Relaxed structures: amorphous SiO2/HfO2 with an oxide layer of 50% Be and 50% Sr

Each slab has the added oxide between SiO2 below and HfO2 above. Learned potentials melted, quenched and relaxed it. DFT then relaxed only its middle, for up to 12 steps.

A slab (Be4Hf24O104Si24Sr4), relaxed in r2SCAN:
160
Lattice="10.5 0 0 0 10.5 0 0 0 28" pbc="T T F"
O 4.816 9.271 5.034
O 5.303 1.534 5.16
O 7.318 10.379 5.245
O 2.946 6.941 5.257
O 1.127 8.597 5.348
O 5.71 4.229 5.461
Si 5.718 0.02 5.607
O 1.994 0.681 5.677
O 5.503 6.865 5.742
Si 4.252 7.87 5.75
O 0.053 6.23 5.824
Si 1.434 7.113 5.943
Si 5.011 2.874 6.042
O 3.381 3.003 6.008
O 7.854 5.862 5.96
O 9.991 10.393 5.951
O 0.699 2.908 6.117
O 8.59 2.023 6.235
Si 6.28 5.552 6.248
Si 1.025 9.971 6.176
Si 8.499 0.38 6.257
Si 2.096 2.129 6.433
Si 9.253 5.872 6.792
Si 9.8 2.844 6.964
O 5.594 0.103 7.231
O 3.852 8.416 7.216
O 9.397 4.352 7.331
O 5.571 2.79 7.587
O 1.685 7.072 7.562
O 1.512 9.627 7.706
O 8.112 10.235 7.7
O 6.005 5.307 7.849
O 2.183 1.842 8.038
O 9.069 6.907 8.055
Si 2.499 8.381 8.098
O 10.091 1.973 8.301
Si 6.66 10.375 8.412
Si 5.738 3.947 8.725
O 6.802 8.729 8.912
Si 0.988 1.929 9.101
Si 8.005 7.667 9.238
O 7.265 3.79 9.361
O 6.49 0.908 9.579
O 2.565 8.271 9.682
O 7.369 6.381 9.921
O 4.731 3.816 9.969
O 1.253 3.201 10.126
O 0.928 0.867 10.364
Si 7.632 4.901 10.487
O 8.87 8.338 10.53
Sr 0.893 6.727 10.689
O 9.203 4.806 10.95
Si 6.229 0.665 11.193
Si 1.114 2.178 11.43
O 5.001 10.231 11.423
Si 5.313 3.608 11.557
O 6.494 4.735 11.603
Sr 2.805 9.8 11.599
O 7.668 0.03 11.714
O 6.079 2.177 11.755
Si 8.293 9.06 11.954
O 10.278 2.613 12.253
Si 10.017 4.277 12.298
O 2.286 1.738 12.373
O 0.903 5.036 12.433
O 4.055 3.681 12.522
O 1.434 8.062 12.795
O 7.243 8.13 12.765
O 9.608 9.36 12.895
Be 3.487 2.391 13.143
O 9.009 4.413 13.496
Si 0.206 8.454 13.779
O 6.331 4.437 14.014
Si 6.374 8.15 14.19
O 3.83 1.504 14.309
O 5.338 6.925 14.31
O 10.031 7.126 14.378
O 5.606 9.565 14.406
Si 7.798 4.399 14.547
Be 5.309 5.383 14.548
Sr 2.281 6.05 14.555
Sr 9.601 1.142 14.772
O 0.65 9.454 15.004
O 8.007 2.987 15.369
O 4.187 4.714 15.364
Be 8.874 6.972 15.438
O 7.572 8.13 15.365
Hf 4.612 0.348 15.566
O 8.12 5.564 15.647
O 5.446 1.842 16.637
O 2.209 7.476 16.622
O 9.59 7.652 16.9
O 3.264 10.084 16.941
O 9.36 10.276 16.881
O 2.552 2.362 17.02
O 9.956 2.357 16.979
Hf 4.261 3.692 17.043
Hf 0.842 8.817 17.021
O 2.425 4.9 17.107
Hf 8.147 3.777 17.229
O 5.948 9.8 17.212
O 6.179 4.522 17.302
O 9.885 4.864 17.259
Hf 7.844 8.967 17.272
Hf 0.972 3.568 17.698
Be 4.51 9.12 17.883
O 4.533 7.521 18.197
O 7.788 2.149 18.416
Hf 2.62 6.431 18.404
Hf 2.727 1.001 18.545
Hf 6.019 1.045 18.53
Hf 9.642 1.013 18.515
O 7.636 7.396 18.465
Hf 6.049 6.081 18.606
Hf 9.663 6.349 18.589
O 0.921 10.183 18.635
O 0.857 7.524 18.745
O 4.394 2.209 18.862
O 4.266 5.018 18.936
O 7.962 4.976 19.043
O 7.922 10.173 19.016
O 0.923 2.148 19.073
O 0.924 5.021 19.139
O 4.377 10.135 19.109
O 2.635 0.86 20.677
O 6.131 0.856 20.678
O 9.636 0.855 20.683
O 2.637 6.109 20.684
O 6.133 6.106 20.687
O 9.632 6.105 20.687
O 2.63 3.583 20.879
O 6.131 3.582 20.878
O 9.636 3.578 20.878
O 2.631 8.834 20.882
O 6.134 8.828 20.877
O 9.632 8.83 20.874
Hf 0.883 4.694 21.172
Hf 4.382 4.696 21.172
Hf 7.885 4.695 21.169
Hf 0.881 9.946 21.164
Hf 4.384 9.943 21.165
Hf 7.882 9.944 21.164
Hf 2.632 2.107 22.264
Hf 6.131 2.108 22.262
Hf 9.633 2.109 22.265
Hf 2.632 7.359 22.269
Hf 6.134 7.357 22.269
Hf 9.633 7.362 22.266
O 0.89 0.813 22.637
O 4.384 0.813 22.636
O 7.876 0.816 22.634
O 0.889 6.066 22.641
O 4.383 6.063 22.646
O 7.885 6.065 22.642
O 0.881 3.253 22.697
O 4.378 3.253 22.693
O 7.884 3.255 22.689
O 0.878 8.507 22.691
O 4.384 8.503 22.69
O 7.884 8.507 22.69

A slab (Be4Hf24O104Si24Sr4), relaxed in r2SCAN:
160
Lattice="10.5 0 0 0 10.5 0 0 0 28" pbc="T T F"
O 3.835 1.949 5.071
O 5.42 7.312 5.069
O 7.179 9.641 5.231
O 4.566 9.791 5.153
O 4.214 4.76 5.317
O 2.009 0.063 5.504
O 2.869 7.014 5.608
O 0.617 8.298 5.561
Si 5.799 8.831 5.635
O 9.753 10.49 5.562
Si 3.579 0.453 5.713
O 0.619 5.64 5.697
Si 4.319 6.324 5.813
O 7.817 1.751 5.92
Si 3.627 3.347 5.916
Si 8.202 0.136 6.043
O 2.006 3.444 6.094
Si 0.658 9.84 6.059
O 9.778 3.491 6.204
Si 1.352 7.005 6.157
Si 0.667 4.243 6.527
Si 8.435 2.931 6.904
O 5.976 8.555 7.228
O 3.978 0.544 7.291
O 4.425 3.103 7.312
O 7.401 4.099 7.427
O 4.625 6.351 7.415
O 8.092 10.269 7.637
O 0.725 9.852 7.668
O 1.272 7.04 7.79
O 0.771 4.534 8.125
Si 4.677 1.736 8.15
Si 5.634 7.336 8.241
O 8.822 2.155 8.271
O 6.238 1.427 8.474
Si 7.788 0.97 8.685
O 6.863 6.361 8.691
Si 6.902 4.751 8.912
Si 1.425 5.819 8.919
Si 1.091 9.83 9.207
O 2.495 9.052 9.415
O 3.865 2.021 9.492
O 4.805 7.738 9.54
O 5.412 4.514 9.564
O 2.86 5.473 9.629
O 1.28 0.851 9.739
O 4.953 10.173 9.872
O 7.995 4.275 10.04
O 0.397 6.278 10.085
O 10.36 9.255 10.127
O 7.646 0.429 10.213
Si 3.915 8.931 10.166
Si 4.2 5.063 10.584
Si 6.135 0.217 10.828
Si 4.115 2.178 11.065
Si 1.5 1.24 11.283
O 3.822 3.698 11.447
O 5.606 1.628 11.466
O 1.016 2.751 11.475
Si 10.47 6.386 11.622
Si 8.223 4.444 11.664
O 4.553 6.11 11.733
O 3.67 8.813 11.733
O 3.038 1.19 11.777
O 8.885 6.014 11.788
Si 10.216 9.334 11.754
O 6.275 9.582 11.998
O 0.728 0.086 12.197
O 0.284 7.858 12.253
O 9.381 3.559 12.401
O 6.885 4.38 12.486
O 0.867 5.307 12.478
O 8.837 9.59 12.477
Be 4.875 8.987 12.602
Si 0.489 3.695 12.692
Be 7.508 10.096 12.982
Sr 6.753 6.663 13.121
Sr 3.081 6.55 13.736
O 4.98 8.336 13.948
O 6.811 0.331 14.12
O 1.099 3.224 14.082
Sr 5.972 3.121 14.51
Sr 0.874 0.761 14.684
O 3.661 4.481 14.777
O 3.221 1.77 14.912
Be 2.625 3.235 14.904
O 7.869 5.175 15.225
O 7.415 7.986 15.325
Hf 6.004 9.491 15.277
O 9.339 10.377 15.742
Be 7.172 6.434 15.891
O 5.609 6.124 16.359
O 4.677 10.275 16.511
O 2.507 6.402 16.556
O 1.904 10.49 16.618
O 7.416 2.849 16.677
O 4.83 3.032 16.744
O 2.267 3.301 16.693
Hf 3.863 4.912 16.825
Hf 3.449 1.357 16.883
O 7.142 10.107 16.933
Hf 8.667 4.545 17.003
Hf 8.626 1.169 17.111
Hf 8.714 8.639 17.071
O 9.961 2.698 17.217
O 8.045 6.598 17.255
O 0.104 8.084 17.41
O 10.47 5.113 17.825
Hf 1.37 6.642 18.141
O 9.642 10.332 18.249
Hf 1.088 3.32 18.287
O 5.077 8.2 18.35
Hf 1.079 9.932 18.308
Hf 6.077 2.996 18.365
Hf 6.222 6.599 18.364
O 5.057 4.885 18.544
Hf 5.832 10.019 18.482
O 4.826 1.3 18.59
O 2.025 1.418 18.713
O 7.601 4.593 18.731
O 7.451 1.371 18.841
O 2.377 4.868 18.793
O 7.593 8.452 18.829
O 2.226 8.356 18.874
O 1.098 3.087 20.479
O 6.344 3.103 20.477
O 1.102 6.59 20.48
O 6.347 6.593 20.478
O 1.095 10.096 20.473
O 6.346 10.09 20.47
O 3.623 3.097 20.677
O 8.872 3.096 20.672
O 3.626 6.594 20.673
O 8.877 6.59 20.667
O 3.623 10.095 20.665
O 8.869 10.092 20.676
Hf 2.507 1.344 20.959
Hf 7.76 1.345 20.959
Hf 2.51 4.845 20.965
Hf 7.756 4.845 20.962
Hf 2.51 8.345 20.957
Hf 7.759 8.339 20.959
Hf 5.093 3.096 22.063
Hf 10.344 3.092 22.061
Hf 5.095 6.595 22.063
Hf 10.343 6.59 22.06
Hf 5.093 10.094 22.053
Hf 10.346 10.091 22.058
O 1.137 1.339 22.433
O 6.386 1.346 22.426
O 1.136 4.84 22.434
O 6.387 4.847 22.437
O 1.137 8.347 22.427
O 6.387 8.345 22.43
O 3.946 1.343 22.484
O 9.197 1.345 22.486
O 3.946 4.848 22.494
O 9.195 4.845 22.489
O 3.946 8.348 22.484
O 9.197 8.337 22.486

A slab (Be4Hf24O104Si24Sr4), relaxed in r2SCAN:
160
Lattice="10.5 0 0 0 10.5 0 0 0 28" pbc="T T F"
O 3.696 0.195 5.058
O 1.957 2.213 5.095
O 0.95 10.071 5.144
O 6.264 9.827 5.258
O 7.103 7.134 5.431
O 8.821 9.131 5.441
Si 2.177 0.62 5.518
O 6.562 4.452 5.526
O 9.173 5.46 5.521
O 1.336 4.87 5.612
O 0.394 7.495 5.772
Si 5.102 0.3 5.914
O 3.919 3.954 5.87
Si 7.304 8.705 5.886
Si 10.387 9.056 5.928
O 5.554 1.892 6.034
Si 2.313 3.588 5.962
Si 7.601 5.665 5.968
Si 0.138 5.901 6.122
Si 5.445 3.518 6.328
O 2.238 0.575 7.126
O 4.855 10.169 7.398
O 2.057 3.175 7.509
O 6.982 8.707 7.499
O 10.259 9.547 7.471
O 7.612 5.646 7.59
O 0.058 5.784 7.737
O 5.776 3.847 7.918
Si 1.889 1.726 8.194
O 4.657 7.613 8.303
Si 5.565 8.991 8.264
O 3.59 5.069 8.462
O 0.335 1.472 8.59
Si 6.919 4.729 8.722
O 2.051 7.167 8.707
Si 10.296 10.442 8.8
Si 3.548 6.587 8.936
Be 2.586 3.997 8.956
Si 0.848 6.125 9.095
O 2.878 2.174 9.393
O 8.796 10.392 9.386
O 7.826 3.728 9.619
O 6.125 9.563 9.675
O 1.41 4.758 9.778
O 6.118 5.66 9.842
O 0.903 9.843 9.868
O 10.307 6.971 9.97
Si 7.647 9.766 10.394
O 3.787 6.633 10.554
Sr 5.122 1.574 10.651
O 8.28 8.329 10.88
Si 5.213 6.167 11.109
Si 8.373 4.022 11.171
O 8.429 5.652 11.225
Si 9.236 7.042 11.159
Si 1.669 9.949 11.272
O 7.293 0.39 11.45
O 3.268 10.394 11.387
O 9.624 3.166 11.585
O 5.769 7.431 11.967
O 1.205 0.763 12.193
O 3.4 2.428 12.243
O 7.137 3.677 12.218
Sr 1.334 3.903 12.208
O 4.972 4.985 12.22
O 1.522 8.623 12.15
O 10.078 7.013 12.537
Si 2.834 1.009 12.616
Sr 8.982 1.085 13.052
Si 6.164 4.5 13.229
Si 0.522 8.11 13.323
Si 6.227 7.59 13.508
O 7.496 8.555 13.64
O 6.681 5.988 13.888
O 9.994 9.192 13.892
O 3.239 0.439 14.07
O 6.835 1.025 14.431
O 0.409 4.456 14.392
O 5.895 3.657 14.534
O 1.286 7.316 14.511
Be 8.774 8.422 14.594
O 5.263 8.223 14.659
O 8.579 2.825 14.837
O 1.214 1.749 14.909
Be 7.076 2.437 15.153
O 8.801 6.73 15.172
Hf 6.557 9.867 15.3
Si 2.729 1.37 15.361
O 3.612 2.709 15.442
Be 7.431 6.005 15.377
Hf 0.139 6.011 15.53
Hf 10.285 2.883 15.746
O 8.331 9.199 15.924
Hf 4.855 3.859 16.464
O 6.587 5.601 16.556
O 2.91 0.48 16.705
O 6.55 2.637 16.713
O 3.689 5.496 16.931
O 0.095 4.446 16.991
Sr 3.997 7.979 16.987
O 6.03 10.457 17.041
O 9.896 1.668 17.198
O 10.305 6.858 17.383
Hf 8.94 8.376 17.689
O 0.11 9.398 17.85
O 6.627 7.993 17.963
O 3.414 3.046 18.091
Hf 3.339 0.972 18.602
Hf 6.963 2.788 18.631
O 5.506 4.235 18.578
O 8.196 4.4 18.645
Hf 6.681 6.004 18.585
Hf 10.089 5.395 18.732
Hf 10.094 0.534 18.755
O 4.228 9.581 18.762
Hf 3.388 4.955 18.862
Hf 6.217 9.822 18.907
O 8.323 9.767 18.934
O 1.553 5.786 19.159
O 8.574 6.825 19.244
O 1.471 1.288 19.306
O 5.31 1.447 19.27
O 4.793 6.549 19.274
O 8.422 1.699 19.396
O 3.215 0.178 20.94
O 6.719 0.178 20.94
O 10.218 0.177 20.941
O 3.222 5.429 20.94
O 6.724 5.428 20.937
O 10.219 5.427 20.939
O 3.223 2.705 21.14
O 6.725 2.706 21.137
O 10.222 2.706 21.139
O 3.222 7.957 21.135
O 6.721 7.956 21.132
O 10.222 7.955 21.135
Hf 1.471 1.594 21.426
Hf 4.974 1.595 21.425
Hf 8.472 1.593 21.426
Hf 1.472 6.844 21.422
Hf 4.971 6.844 21.42
Hf 8.472 6.844 21.419
Hf 3.223 4.179 22.527
Hf 6.725 4.183 22.525
Hf 10.222 4.179 22.526
Hf 3.221 9.431 22.525
Hf 6.72 9.428 22.524
Hf 10.22 9.43 22.525
O 1.469 0.225 22.899
O 4.969 0.226 22.897
O 8.47 0.226 22.901
O 1.473 5.475 22.895
O 4.974 5.476 22.894
O 8.472 5.479 22.898
O 1.471 8.284 22.947
O 4.972 8.284 22.948
O 8.469 8.285 22.944
O 1.471 3.033 22.954
O 4.976 3.036 22.951
O 8.473 3.037 22.951

A slab (Be4Hf24O104Si24Sr4), relaxed in r2SCAN:
160
Lattice="10.5 0 0 0 10.5 0 0 0 28" pbc="T T F"
O 8.274 3.358 5.017
O 6.327 1.685 5.098
O 5.627 4.313 5.332
O 10.084 5.055 5.426
O 4.597 10.316 5.458
O 1.891 0.118 5.557
Si 6.782 3.162 5.589
O 0.167 2.249 5.731
Si 9.652 3.538 5.873
O 1.067 7.062 5.879
O 9.02 7.674 5.898
O 9.786 10.264 5.858
Si 5.993 0.391 6.026
O 7.184 9.766 5.96
O 3.271 8.268 6.098
O 3.303 5.57 6.173
Si 10.114 6.482 6.236
Si 3.222 9.884 6.178
Si 0.534 0.724 6.261
Si 8.67 9.215 6.389
Si 4.653 4.762 6.598
Si 2.508 6.942 6.59
O 6.888 3.154 7.217
O 4.352 3.371 7.434
O 5.704 0.952 7.55
O 9.363 3.619 7.456
O 5.41 5.811 7.564
O 3.261 10.345 7.73
O 9.987 6.098 7.828
O 0.81 0.624 7.89
Si 5.638 2.513 8.023
O 8.748 9.251 8.01
O 2.224 7.022 8.183
Si 9.175 4.836 8.495
O 6.569 7.898 8.508
Si 2.168 0.381 8.78
O 7.698 5.417 8.759
Si 6.348 6.304 8.764
O 2.654 1.963 9.153
O 1.796 4.675 9.163
Si 7.634 8.953 9.169
Si 1.759 6.302 9.513
O 5.925 2.349 9.62
O 6.986 10.337 9.681
Si 2.315 3.331 9.939
O 9.692 4.333 9.915
O 5.59 5.809 10.142
O 2.241 10.024 10.144
O 0.558 7.097 10.178
Si 6.123 0.951 10.493
O 3.064 6.536 10.503
O 8.176 8.134 10.458
O 4.654 0.39 10.819
O 3.622 3.954 10.809
O 1.137 2.848 10.976
Si 4.247 5.496 10.998
Si 10.328 3.82 11.313
Si 3.311 10.192 11.434
Be 0.456 7.603 11.567
O 6.936 1.293 11.872
O 0.73 5.084 11.881
Be 3.247 7.315 12.11
Si 8.113 8.013 12.074
O 3.719 8.774 12.105
O 9.271 3.341 12.345
O 4.288 6.087 12.485
O 9.733 8.054 12.455
O 2.613 0.579 12.558
O 1.663 7.278 12.667
O 7.333 9.322 12.669
O 7.445 6.799 12.845
Sr 7.327 4.353 13.113
Si 7.325 0.377 13.192
Sr 2.827 2.843 13.218
Si 1.153 5.821 13.232
O 5.196 3.273 13.663
O 8.722 0.686 13.911
Be 9.957 7.602 13.962
O 10.287 6.079 14.132
O 1.983 4.918 14.232
O 6.091 0.42 14.27
Sr 5.672 8.221 14.433
Sr 2.026 9.617 14.415
O 10.418 8.504 15.029
O 0.133 2.837 15.068
Hf 5.541 2.233 15.158
O 3.398 7.773 15.185
O 7.465 2.705 15.277
O 3.539 1.656 15.42
Hf 9.117 1.713 15.598
Hf 0.387 4.703 15.675
O 9.102 4.745 16.47
O 8.011 8.009 16.586
O 9.368 10.38 16.788
O 4.934 3.462 16.862
O 1.89 4.125 16.892
Hf 10.046 8.281 16.944
O 4.952 9.068 16.889
O 1.664 9.197 16.967
Hf 3.302 7.937 17.095
Hf 3.077 2.442 17.175
O 0.749 6.474 17.294
O 1.254 1.62 17.439
O 6.079 6.34 17.595
O 9.027 2.278 17.686
Si 7.311 7.361 17.903
O 3.48 6.18 18.185
Be 0.051 2.263 18.297
O 6.761 0.773 18.366
O 3.571 0.896 18.372
Hf 8.662 4.459 18.357
Hf 5.12 4.755 18.398
O 8.533 6.466 18.496
Hf 5.19 10.131 18.535
Hf 8.72 0.363 18.627
Hf 1.768 5.208 18.559
Hf 1.585 10.427 18.601
O 6.855 8.584 18.944
O 10.326 9.05 18.892
O 3.331 3.716 18.991
O 0.058 3.821 18.952
O 6.848 3.851 18.972
O 3.325 8.94 19.035
O 10.456 1.107 19.363
O 1.644 10.088 20.648
O 8.635 10.092 20.65
O 1.644 4.839 20.653
O 5.145 4.843 20.655
O 8.636 4.843 20.655
O 5.145 10.091 20.65
O 1.647 2.312 20.844
O 5.149 2.315 20.85
O 8.646 2.316 20.848
O 1.646 7.562 20.846
O 8.645 7.565 20.848
O 5.146 7.564 20.85
Hf 3.397 3.428 21.135
Hf 6.896 3.433 21.139
Hf 10.397 3.428 21.136
Hf 3.398 8.677 21.133
Hf 6.896 8.681 21.136
Hf 10.397 8.676 21.132
Hf 1.647 0.84 22.231
Hf 5.147 0.842 22.235
Hf 8.646 0.843 22.234
Hf 1.647 6.091 22.236
Hf 5.147 6.092 22.24
Hf 8.645 6.093 22.239
O 3.397 4.797 22.609
O 6.894 4.799 22.617
O 10.395 4.797 22.607
O 3.396 10.046 22.604
O 6.895 10.048 22.611
O 10.394 10.047 22.601
O 3.396 1.987 22.662
O 6.898 1.989 22.662
O 10.398 1.988 22.661
O 3.396 7.239 22.663
O 6.898 7.241 22.664
O 10.397 7.239 22.662

A slab (Be4Hf24O104Si24Sr4), relaxed in r2SCAN:
160
Lattice="10.5 0 0 0 10.5 0 0 0 29" pbc="T T F"
O 10.432 10.447 5.362
O 2.629 0.649 5.463
O 0.204 5.222 5.46
O 7.85 9.579 5.485
O 0.784 2.546 5.64
O 2.8 4.302 5.579
O 5.471 4.987 5.691
O 8.093 5.905 5.651
O 6.049 7.687 5.844
O 9.876 7.841 5.813
Si 1.084 0.961 5.943
O 5.212 10.276 5.859
Si 1.238 4.073 6.041
Si 9.383 9.387 6.055
O 4.524 2.376 6.175
Si 6.55 6.152 6.158
Si 9.622 6.257 6.16
Si 6.425 9.243 6.243
Si 4.026 0.804 6.331
Si 4.257 4.004 6.275
O 1.032 0.646 7.531
O 1.184 4.244 7.653
O 9.28 9.691 7.66
O 4.113 4.438 7.832
O 6.723 6.075 7.752
O 9.85 6.064 7.779
O 6.734 9.429 7.845
O 3.598 0.367 7.864
Si 8.024 10.09 8.608
Si 2.177 0.593 8.653
O 7.815 1.216 8.699
Si 0.467 5.274 8.673
O 5.628 2.714 8.978
O 2.241 2.09 9.242
Si 4.723 4.013 9.249
Si 6.385 6.432 9.245
O 1.644 6.243 9.266
O 5.35 7.658 9.432
Si 6.843 1.986 9.803
O 1.877 10.047 9.826
O 10.376 4.469 9.927
O 5.644 5.152 9.925
O 7.718 6.674 10.119
O 8.031 9.553 10.134
O 3.641 3.847 10.461
O 7.694 3.156 10.597
Si 2.722 2.506 10.71
Si 1.912 6.716 10.803
O 6.162 1.052 10.92
Si 4.801 7.946 10.931
O 3.472 7.029 11.146
O 0.994 7.972 11.077
O 4.615 9.488 11.172
O 3.653 1.413 11.339
Si 1.212 9.567 11.258
O 10.194 10.111 11.342
Si 0.507 4.247 11.42
O 1.401 2.918 11.526
Si 8.707 9.592 11.628
Si 7.493 6.861 11.722
Si 4.889 0.473 11.81
O 1.45 5.506 11.784
Si 8.124 3.78 12.026
O 5.914 7.284 11.971
O 8.468 8.053 12.199
O 9.68 4.059 12.284
O 7.51 5.303 12.305
O 2.032 9.901 12.544
O 8.116 0.16 12.69
Sr 4.889 4.819 12.743
O 7.717 2.754 13.214
O 5.006 0.434 13.37
Be 2.106 0.257 13.8
Si 8.446 1.349 13.771
O 2.235 1.761 13.915
O 10.036 1.615 14.019
Be 0.943 2.503 14.068
O 4.657 3.09 14.348
O 0.883 4.013 14.339
O 3.873 5.732 14.554
O 1.536 7.215 14.832
O 2.671 10.264 15.145
Hf 4.127 1.295 15.156
Sr 9.006 4.724 15.161
O 6.572 5.148 15.182
O 8.073 0.988 15.302
Hf 1.989 5.344 15.269
O 9.011 7.1 15.33
Sr 3.797 8.243 15.301
Be 9.753 0.787 15.62
O 10.449 9.894 15.81
Hf 5.016 4.289 15.911
Hf 0.085 7.889 16.073
O 5.302 10.355 16.079
O 0.514 5.641 16.678
O 10.386 1.671 16.754
O 2.858 1.845 16.788
O 5.302 2.308 16.78
O 3.219 4.881 16.827
Sr 6.936 7.003 16.861
Hf 1.571 0.281 17.036
Hf 6.814 0.64 17.167
O 2.007 8.789 17.157
O 7.685 9.313 17.218
O 8.352 5.038 17.647
O 4.521 7.379 17.67
O 7.787 2.565 17.872
Be 7.187 4.018 17.922
O 5.721 4.671 17.916
O 9.9 7.621 18.085
Hf 10.049 5.535 18.383
Hf 4.107 1.892 18.502
O 3.115 0.157 18.608
Hf 9.648 1.894 18.604
Hf 3.778 5.455 18.69
Hf 3.338 8.611 18.676
O 0.578 0.348 18.903
O 5.752 0.572 18.893
Hf 8.566 8.907 18.942
O 0.218 3.696 19.009
O 2.239 6.969 18.992
O 8.361 0.392 19.157
O 3.279 3.602 19.209
O 7.277 7.453 19.309
O 4.769 8.935 20.355
O 4.81 5.822 20.471
O 10.139 5.76 20.474
O 10.112 8.853 20.571
O 2.16 8.988 20.641
O 10.178 1.902 20.669
O 4.971 2.023 20.698
O 2.237 5.526 20.701
O 2.177 1.87 20.787
Hf 6.163 0.183 20.934
Hf 1.337 3.734 20.928
Hf 1.13 7.189 20.947
Hf 1.048 0.185 21.011
O 7.432 5.227 20.991
Hf 6.373 7.053 21.118
O 7.408 9.079 21.162
O 7.482 1.595 21.586
Hf 6.284 3.532 22.076
Hf 3.647 8.961 22.056
Hf 9.011 5.412 22.174
Hf 3.766 5.662 22.21
Hf 9.069 8.754 22.212
Hf 3.699 1.775 22.308
Hf 9.244 2.075 22.307
O 2.923 3.739 22.379
O 0.007 3.738 22.454
O 10.317 7.165 22.516
O 2.503 7.279 22.545
O 4.995 7.491 22.492
O 4.942 10.498 22.504
O 2.392 0.122 22.617
O 7.877 7.105 22.635
O 9.915 0.149 22.66
O 8.094 3.684 23.016
O 5.455 5.018 22.996
O 5.224 2.465 23.316

A slab (Be4Hf24O104Si24Sr4), relaxed in r2SCAN:
160
Lattice="10.5 0 0 0 10.5 0 0 0 28" pbc="T T F"
O 8.019 7.15 5.081
O 6.321 9.27 5.186
O 5.318 6.712 5.333
O 8.17 0.663 5.536
O 4.869 4.063 5.474
O 5.598 1.404 5.708
O 0.346 6.641 5.728
Si 6.573 7.713 5.659
O 3.066 2.214 5.886
Si 6.651 0.181 5.973
O 2.818 5.676 5.98
O 0.367 1.914 6.124
Si 4.449 5.534 6.074
Si 9.285 6.987 6.12
Si 4.62 2.615 6.206
O 8.524 3.012 6.306
Si 9.27 1.555 6.401
O 1.88 10.378 6.451
Si 1.857 1.486 6.683
Si 1.638 6.504 6.73
O 9.398 8.479 6.772
O 8.886 5.684 7.002
O 2.342 7.92 7.05
O 6.735 7.722 7.279
Si 8.494 4.187 7.418
O 6.513 10.289 7.571
O 9.37 0.597 7.725
O 4.791 5.529 7.669
Si 1.972 9.331 7.685
O 4.869 2.918 7.808
Si 9.541 9.507 8.028
O 7.057 4.287 8.118
O 1.124 5.967 8.197
O 2.27 1.735 8.271
O 9.59 3.572 8.446
Si 6.81 8.898 8.389
Si 5.484 4.293 8.463
O 0.569 9.319 8.521
O 3.149 9.835 8.677
O 8.353 9.02 9.017
Si 2.804 0.744 9.445
O 5.976 8.619 9.686
Si 1.11 5.781 9.788
O 5.311 4.254 10.047
Si 9.422 4.027 10.062
O 9.972 5.573 10.095
O 4.047 1.325 10.276
O 2.008 4.61 10.274
O 7.882 3.977 10.515
O 1.615 0.639 10.586
O 1.359 7.191 10.601
O 3.931 7.898 10.859
Si 6.418 3.754 11.148
Si 5.405 8.493 11.197
O 10.166 3.268 11.319
O 6.212 2.155 11.427
Si 2.537 7.646 11.635
Si 4.949 1.13 11.658
O 9.993 9.898 11.799
O 5.31 10.032 11.778
Sr 2.255 3.071 11.889
Sr 9.118 7.365 11.911
Si 1.049 10.309 11.875
O 6.31 7.481 12.099
O 1.989 9.062 12.212
O 6.141 4.677 12.42
O 9.131 5.297 12.848
O 2.804 6.576 12.782
O 4.127 1.674 12.917
Si 9.628 3.81 12.865
Be 6.051 6.14 12.949
O 1.101 0.779 13.165
O 8.598 2.681 13.356
O 7.248 10.321 13.629
Hf 9.162 10.457 13.625
O 0.552 3.715 13.711
O 4.284 8.474 14.334
Sr 5.17 3.457 14.389
O 2.902 4.582 14.434
O 5.482 6.043 14.408
Be 1.898 0.955 14.458
O 9.496 8.775 14.475
Hf 3.477 6.617 14.643
Be 8.248 2.186 14.749
Hf 5.815 9.542 14.823
Si 1.575 3.845 14.975
O 9.46 1.22 15.182
O 2.092 2.296 15.204
O 1.787 7.603 15.252
O 6.887 2.141 15.398
O 6.819 8.095 15.486
O 2.402 10.427 15.504
Be 9.618 8.492 15.986
Si 1.913 8.98 16.061
O 1.011 4.477 16.34
O 7.562 5.045 16.507
Hf 6.244 6.476 16.516
O 4.977 10.457 16.543
O 0.392 9.363 16.605
O 4.517 2.602 16.719
O 4.4 5.627 16.689
O 7.794 10.431 16.823
Hf 2.845 1.512 17.119
Hf 9.71 0.901 17.172
Hf 6.382 1.512 17.197
O 8.962 7.862 17.275
O 2.872 8.515 17.325
O 0.829 1.986 17.582
O 8.497 2.399 17.671
O 6.007 8.019 18.01
Hf 4.456 4.228 18.203
Hf 1.064 3.995 18.306
Hf 7.867 4.232 18.281
Hf 7.795 9.1 18.296
Hf 4.483 9.339 18.274
Sr 0.724 7.547 18.398
O 2.841 2.989 18.485
O 6.163 3.013 18.493
O 3.017 0.252 18.671
O 6.18 5.448 18.749
O 6.146 0.054 18.827
O 9.763 5.073 18.754
O 2.47 5.419 18.785
O 9.483 10.298 18.822
O 0.902 4.037 20.44
O 4.398 4.039 20.443
O 7.907 4.041 20.442
O 0.898 9.289 20.435
O 4.407 9.29 20.436
O 7.902 9.291 20.435
O 0.906 1.317 20.623
O 4.401 1.318 20.628
O 7.903 1.317 20.628
O 0.903 6.563 20.633
O 4.402 6.565 20.63
O 7.901 6.566 20.631
Hf 2.652 0.199 20.914
Hf 6.152 0.2 20.916
Hf 9.654 0.198 20.915
Hf 2.652 5.446 20.925
Hf 6.151 5.449 20.922
Hf 9.652 5.447 20.925
Hf 0.905 2.781 22.021
Hf 4.402 2.782 22.023
Hf 7.905 2.782 22.021
Hf 0.902 8.033 22.02
Hf 4.403 8.034 22.019
Hf 7.902 8.037 22.02
O 2.652 1.629 22.448
O 6.152 1.635 22.444
O 9.656 1.632 22.442
O 2.648 4.073 22.399
O 6.153 4.076 22.393
O 9.657 4.075 22.399
O 6.151 6.886 22.448
O 9.65 6.885 22.448
O 2.65 9.323 22.382
O 6.154 9.329 22.391
O 9.652 9.327 22.39
O 2.655 6.883 22.451
